Relaxed surfaces of LiVGe2O6 (C2/c)

Miller indices refer to the conventional cell with roughly a = 9.9 Å, b = 8.8 Å, c = 5.5 Å, beta = 109.5°. A slab's termination, or an adsorbate's site, needn't be the most stable one. Unless it was free, the lattice is the bulk crystal's, which may come from another functional.

A (110) slab with H2O added as an adsorbate (8 Ge, 2 H, 4 Li, 25 O and 4 V atoms), relaxed in r2SCAN+U with the first 10 atoms held:
43
Lattice="5.5376 0 0 1.7506 6.4232 0 0 0 27.1983" pbc="T T F"
O 0.226 0.414 5.994
O 6.326 3.421 6.222
V 6.853 5.2 6.742
Ge 5.985 1.869 6.904
O 5.203 5.784 7.56
O 4.427 2.149 7.786
Li 4.181 4.173 8.061
O 1.645 1.589 8.212
O 2.377 5.063 8.248
Ge 3.27 0.909 8.324
O 3.754 3.927 10.011
Ge 2.219 4.794 9.967
O 3.318 0.739 10.066
O 6.465 3.623 10.226
Li 1.493 1.492 10.45
O 2.173 6.215 10.997
Ge 5.006 3.77 11.219
V 4.134 0.533 11.756
O 4.901 2.28 12.044
O 5.028 5.196 12.224
O 2.251 1.246 12.465
O 2.383 4.162 12.668
V 3.149 5.908 12.939
Ge 2.277 2.663 13.484
O 5.108 0.215 13.687
Li 5.773 4.938 14.238
O 0.816 2.809 14.472
O 3.977 5.754 14.634
Ge 5.066 1.632 14.722
O 3.53 2.5 14.689
O 4.898 1.327 16.43
Ge 3.976 5.55 16.375
O 5.57 4.781 16.503
Li 3.074 2.21 16.655
O 2.82 4.288 16.84
O 2.018 0.617 17.226
Ge 1.285 4.53 17.747
V 5.817 1.254 18.031
O 1.14 2.954 18.45
O 6.985 5.965 18.695
H 3.293 2.513 19.048
H 3.519 0.984 19.082
O 3.985 1.833 19.097

A (110) slab with H2O added as an adsorbate (8 Ge, 2 H, 4 Li, 25 O and 4 V atoms), relaxed in r2SCAN+U with the first 10 atoms held:
43
Lattice="5.5376 0 0 1.7506 6.4232 0 0 0 27.1983" pbc="T T F"
O 0.226 0.414 5.994
O 6.326 3.421 6.222
V 6.853 5.2 6.742
Ge 5.985 1.869 6.904
O 5.203 5.784 7.56
O 4.427 2.149 7.786
Li 4.181 4.173 8.061
O 1.645 1.589 8.212
O 2.377 5.063 8.248
Ge 3.27 0.909 8.324
O 3.774 3.952 10.014
Ge 2.229 4.803 9.97
O 3.326 0.743 10.065
O 6.484 3.627 10.249
Li 1.494 1.493 10.465
O 2.187 6.223 10.998
Ge 5.016 3.781 11.232
V 4.147 0.537 11.748
O 4.92 2.283 12.051
O 5.038 5.201 12.249
O 2.274 1.252 12.461
O 2.411 4.168 12.665
V 3.164 5.916 12.956
Ge 2.306 2.67 13.481
O 5.121 0.217 13.67
Li 5.79 4.969 14.261
O 0.836 2.822 14.459
Ge 5.095 1.635 14.7
O 3.553 2.495 14.693
O 3.967 5.786 14.666
O 4.956 1.286 16.396
Ge 3.992 5.558 16.405
O 5.588 4.794 16.5
Li 3.137 2.246 16.665
O 2.835 4.288 16.86
O 2.066 0.615 17.295
Ge 1.29 4.529 17.761
V 5.806 1.246 18.034
O 1.076 2.966 18.472
H 3.206 1.213 18.634
O 7.016 5.953 18.715
O 3.911 1.848 18.88
H 3.482 2.656 19.18

A (110) slab with NH3 added as an adsorbate (8 Ge, 3 H, 4 Li, 1 N, 24 O and 4 V atoms), relaxed in r2SCAN+U with the first 10 atoms held:
44
Lattice="5.5376 0 0 1.7506 6.4232 0 0 0 27.1983" pbc="T T F"
O 0.226 0.414 5.994
O 6.326 3.421 6.222
V 6.853 5.2 6.742
Ge 5.985 1.869 6.904
O 5.203 5.784 7.56
O 4.427 2.149 7.786
Li 4.181 4.173 8.061
O 1.645 1.589 8.212
O 2.377 5.063 8.248
Ge 3.27 0.909 8.324
O 3.744 3.899 10.011
Ge 2.219 4.786 9.963
O 3.317 0.73 10.067
O 6.475 3.605 10.224
Li 1.508 1.483 10.497
O 2.181 6.183 11.019
Ge 5.009 3.745 11.203
V 4.138 0.522 11.76
O 4.914 2.26 12.036
O 5.021 5.17 12.206
O 2.26 1.23 12.511
O 2.332 4.141 12.782
V 3.168 5.873 12.963
O 5.111 0.181 13.642
Ge 2.256 2.623 13.575
Li 5.805 4.893 14.077
O 0.776 2.728 14.552
O 4.08 5.726 14.637
Ge 5.027 1.537 14.753
O 3.529 2.465 14.758
O 4.81 0.978 16.382
Ge 3.808 5.556 16.363
O 2.428 4.448 16.525
Li 3.146 2.033 16.826
O 5.132 4.496 16.899
O 1.869 0.611 17.225
Ge 6.675 4.626 17.711
V 5.643 1.25 18.057
O 1.251 2.985 18.488
H 2.238 2.742 18.631
N 3.925 2.201 18.819
O 6.914 5.963 18.766
H 4.217 2.988 19.393
H 3.576 1.499 19.47

A (110) slab with NH3 added as an adsorbate (8 Ge, 3 H, 4 Li, 1 N, 24 O and 4 V atoms), relaxed in r2SCAN+U with the first 10 atoms held:
44
Lattice="5.5376 0 0 1.7506 6.4232 0 0 0 27.1983" pbc="T T F"
O 0.226 0.414 5.994
O 6.326 3.421 6.222
V 6.853 5.2 6.742
Ge 5.985 1.869 6.904
O 5.203 5.784 7.56
O 4.427 2.149 7.786
Li 4.181 4.173 8.061
O 1.645 1.589 8.212
O 2.377 5.063 8.248
Ge 3.27 0.909 8.324
O 3.754 3.93 10.017
Ge 2.218 4.795 9.967
O 3.323 0.743 10.066
O 6.466 3.623 10.224
Li 1.481 1.48 10.463
O 2.173 6.212 11
Ge 5.01 3.768 11.221
V 4.137 0.532 11.752
O 4.93 2.272 12.043
O 5.018 5.193 12.229
O 2.259 1.237 12.461
O 2.335 4.166 12.676
V 3.149 5.898 12.954
Ge 2.269 2.656 13.479
O 5.11 0.21 13.701
Li 5.796 4.945 14.224
O 0.828 2.782 14.505
O 3.99 5.718 14.632
Ge 5.06 1.623 14.741
O 3.539 2.51 14.666
Ge 3.986 5.558 16.38
O 4.838 1.34 16.451
O 5.589 4.815 16.541
Li 3.012 2.225 16.593
O 2.832 4.288 16.848
O 1.98 0.65 17.165
Ge 1.311 4.537 17.773
V 5.786 1.26 18.033
O 1.137 2.956 18.473
O 7.06 5.945 18.76
H 3.192 2.316 18.96
N 4.077 1.932 19.298
H 3.843 1.063 19.769
H 4.424 2.587 19.99

A (110) slab (8 Ge, 4 Li, 24 O and 4 V atoms), relaxed in r2SCAN+U with the first 10 atoms held:
40
Lattice="5.5376 0 0 1.7506 6.4232 0 0 0 27.1983" pbc="T T F"
O 0.226 0.414 5.994
O 6.326 3.421 6.222
V 6.853 5.2 6.742
Ge 5.985 1.869 6.904
O 5.203 5.784 7.56
O 4.427 2.149 7.786
Li 4.181 4.173 8.061
O 1.645 1.589 8.212
O 2.377 5.063 8.248
Ge 3.27 0.909 8.324
O 3.76 3.935 10.013
Ge 2.22 4.793 9.967
O 3.321 0.742 10.066
O 6.47 3.619 10.228
Li 1.483 1.481 10.459
O 2.175 6.212 10.998
Ge 5.01 3.769 11.222
V 4.139 0.531 11.75
O 4.919 2.273 12.044
O 5.028 5.194 12.231
O 2.263 1.232 12.468
O 2.37 4.153 12.655
V 3.152 5.895 12.949
Ge 2.28 2.657 13.477
O 5.116 0.214 13.7
Li 5.807 4.944 14.236
O 0.818 2.811 14.466
O 3.969 5.683 14.632
Ge 5.07 1.635 14.73
O 3.528 2.489 14.689
O 4.918 1.364 16.449
Ge 4.021 5.514 16.374
O 5.645 4.834 16.486
Li 3.112 2.248 16.649
O 2.864 4.276 16.913
O 2.089 0.64 17.14
Ge 1.305 4.556 17.794
V 0.441 1.224 17.957
O 0.969 3.004 18.478
O 7.063 6.012 18.702
